Relaxed point defects in Th6Ca6BeF30 (R-3)

Each is one defect in a periodic cell, named by the atoms that it adds and removes. Nearby atoms may have rearranged, and its site needn't be the most stable one. Unless it was free, the lattice is the bulk crystal's, which may come from another functional.

One Th vacancy (Be2Ca12F60Th11), relaxed in r2SCAN+rVV10:
85
Lattice="7.2783 -4.2021 6.4294 -7.2783 -4.2021 6.4294 0 -8.4042 -6.4294" pbc="T T T"
F 0.743 -7.186 -4.452
F 1.338 -9.651 -4.219
F -1.918 -8.974 -3.825
F -1.722 -6.642 -2.511
F -0.608 -10.99 -2.321
F 2.375 -7.756 -2.298
Ca 3.769 -9.282 -1.788
Ca -1.084 -4.52 -1.645
Ca -2.94 -11.307 -1.476
F -2.425 -9.16 -0.852
F 1.927 -10.306 -0.828
F 0.555 -5.899 -0.84
F -4.899 -10.253 -0.344
F 0.7 -2.912 -0.013
F 4.199 -12.339 0.401
F -0.446 -10.29 0.533
F 4.159 -9.574 0.629
F 2.088 -7.85 0.64
F -4.068 -7.492 0.619
F 2.759 -5.325 0.613
F 1.337 -12.398 0.687
F -1.543 -6.988 0.706
F -1.21 -4.493 0.739
F -2.693 -11.371 0.805
Be -6.15 -12.663 1.203
Th 1.621 -10.034 1.497
Th -2.334 -9.141 1.507
Th 0.594 -6.227 1.471
Ca -3.404 -5.316 1.475
Ca -1.201 -12.983 1.594
Th 5.695 -11.027 1.634
Ca 4.408 -7.148 1.594
Th -0.667 -2.404 1.847
F -4.465 -9.439 2.401
F 1.188 -3.912 2.424
F -3.048 -13.927 2.482
F 6.166 -8.788 2.506
F -2.804 -3.106 2.538
F 3.29 -11.383 2.557
F 0.344 -11.555 2.827
F 3.245 -8.853 2.872
F -3.02 -7.304 2.988
F 2.377 -6.208 2.997
F -0.841 -5.266 3.145
Be 0.025 -8.447 3.191
F -2.375 -10.711 3.29
F 2.8 -13.69 3.696
F -5.996 -8.1 3.95
F 3.371 -3.378 3.971
F -1.156 -12.977 4.147
F 4.479 -7.142 4.114
F 6.732 -6.439 4.17
F -3.313 -5.138 4.196
Th 0.653 -14.54 4.641
Ca -4.524 -9.959 4.695
Th -5.685 -5.732 4.675
Ca 3.547 -11.751 4.8
Th 2.194 -7.846 4.77
Th -1.629 -6.781 4.835
Th 5.13 -4.809 4.756
Th -0.611 -10.605 4.85
Ca 1.114 -3.932 4.888
F -1.68 -15.154 5.259
F 1.217 -12.169 5.281
F 2.873 -5.52 5.449
F 3.955 -9.467 5.521
F -2.293 -8.976 5.46
F 0.571 -6.278 5.574
F -2.784 -11.47 5.743
F -1.227 -4.518 5.722
F -4.006 -7.029 5.779
F 1.299 -9.678 5.935
F 5.083 -6.381 6.534
F -4.999 -4.463 6.606
F -0.16 -13.819 6.776
F 2.62 -7.706 7.134
F -1.71 -6.798 7.14
F -0.67 -11.005 7.214
Ca 2.812 -5.59 7.894
Ca 1.148 -12.25 7.991
Ca -3.791 -7.493 8.044
F 1.855 -10.149 8.822
F 0.56 -5.942 8.791
F -2.42 -9.183 8.872
F 2.2 -7.741 10.413
